Relaxed crystal structures

Ba3SrRe2O9 (P-3m1), relaxed in r2SCAN:
{"group": "P-3m1", "cell": {"a": 5.903, "c": 7.36}, "sites": [["Ba", "1a", 0, 0, 0], ["Ba", "2d", "1/3", "2/3", 0.3284], ["Sr", "1b", 0, 0, 0.5], ["Re", "2d", "1/3", "2/3", 0.8487], ["O", "3e", 0.5, 0, 0], ["O", "6i", 0.1815, 0.8185, 0.6986]]}

Sr3CaIr2O9 (P-3m1), relaxed in r2SCAN:
{"group": "P-3m1", "cell": {"a": 5.723, "c": 7.032}, "sites": [["Sr", "1a", 0, 0, 0], ["Sr", "2d", "1/3", "2/3", 0.3381], ["Ca", "1b", 0, 0, 0.5], ["Ir", "2d", "1/3", "2/3", 0.8422], ["O", "3e", 0.5, 0, 0], ["O", "6i", 0.1772, 0.8228, 0.685]]}

Ba3MgRe2O9 (P-3m1), relaxed in r2SCAN:
{"group": "P-3m1", "cell": {"a": 5.711, "c": 7.004}, "sites": [["Ba", "1a", 0, 0, 0], ["Ba", "2d", "1/3", "2/3", 0.3419], ["Mg", "1b", 0, 0, 0.5], ["Re", "2d", "1/3", "2/3", 0.8341], ["O", "3e", 0.5, 0, 0], ["O", "6i", 0.173, 0.827, 0.6766]]}

Sr3NiOs2O9 (P-3m1), relaxed in r2SCAN:
{"group": "P-3m1", "cell": {"a": 5.57, "c": 6.838}, "sites": [["Sr", "1a", 0, 0, 0], ["Sr", "2d", "1/3", "2/3", 0.3473], ["Ni", "1b", 0, 0, 0.5], ["Os", "2d", "1/3", "2/3", 0.8321], ["O", "3e", 0.5, 0, 0], ["O", "6i", 0.1702, 0.8298, 0.6719]]}
